Relaxed structures from a DFT study of the aqueous oxidation of the Ge-Ge bond of GeH2(GeH3)-GeH3 (a cluster model of germanium) by H2O2 with F⁻; 3 further explicit waters, its parts already together, one-step oxidation

They can include metastable forms and fragments. Learned potentials proposed many of the starting structures.

The reactants' complex (1 F, 3 Ge, 16 H and 5 O atoms, charge -1, singlet), relaxed in B3LYP-D4 in a continuum of water:
25
pbc="F F F"
Ge 1.56 0.642 2.446
Ge 0.233 1.718 0.709
Ge 1.612 2.31 -1.208
O -0.375 -0.587 -2.513
O -1.143 -1.798 -2.702
F -2.463 -1.953 -0.541
O 1.421 -1.573 -0.757
O -0.47 -2.309 1.061
O -3.735 0.228 0.11
H 0.671 -0.205 3.383
H 2.616 -0.292 1.819
H 2.3 1.693 3.301
H -0.899 0.771 0.266
H -0.43 2.992 1.282
H 2.491 1.118 -1.637
H 0.752 2.738 -2.416
H 2.548 3.484 -0.848
H 0.35 -0.889 -1.899
H -1.7 -1.848 -1.858
H 0.797 -1.826 -0.027
H 1.963 -0.859 -0.387
H -0.543 -1.663 1.78
H -1.278 -2.16 0.488
H -3.034 0.873 0.287
H -3.244 -0.602 -0.14

The products' complex (1 F, 3 Ge, 16 H and 5 O atoms, charge -1, singlet), relaxed in B3LYP-D4 in a continuum of water:
25
pbc="F F F"
Ge -0.969 -1.771 -2.401
Ge -1.29 -1.46 -0.004
Ge -2.75 1.434 -0.19
O 2.483 -1.045 -0.824
O -1.377 0.346 0.308
F 2.13 1.925 1.797
O -0.185 1.094 2.741
O 3.56 -0.271 1.733
O 1.116 1.304 -0.525
H -2.327 -1.861 -3.124
H -0.181 -0.574 -2.964
H -0.178 -3.066 -2.668
H -0.092 -1.903 0.855
H -2.605 -2.058 0.54
H -2.287 2.837 0.221
H -4.004 0.974 0.573
H -2.926 1.288 -1.712
H 1.852 -1.762 -0.664
H 0.207 1.021 -0.28
H -0.643 0.818 1.918
H 0.698 1.42 2.424
H 3.272 -0.645 0.875
H 3.039 0.574 1.8
H 1.518 1.597 0.34
H 1.938 -0.216 -0.771

A reactant or product on its own (1 F, 8 H and 5 O atoms, charge -1, singlet), relaxed in B3LYP-D4 in a continuum of water:
14
pbc="F F F"
O -2.004 -0.134 -0.539
O 1.366 -2.109 -0.11
O -0.854 1.089 1.596
O 1.542 1.234 -0.57
O 1.66 0.649 0.746
F 0.173 -0.51 -1.851
H -2.569 0.461 -1.053
H -1.187 -0.283 -1.104
H 0.88 -1.65 -0.841
H 1.642 -1.346 0.433
H -1.344 0.647 0.852
H -1.087 0.586 2.39
H 1.023 0.541 -1.092
H 0.76 0.826 1.144
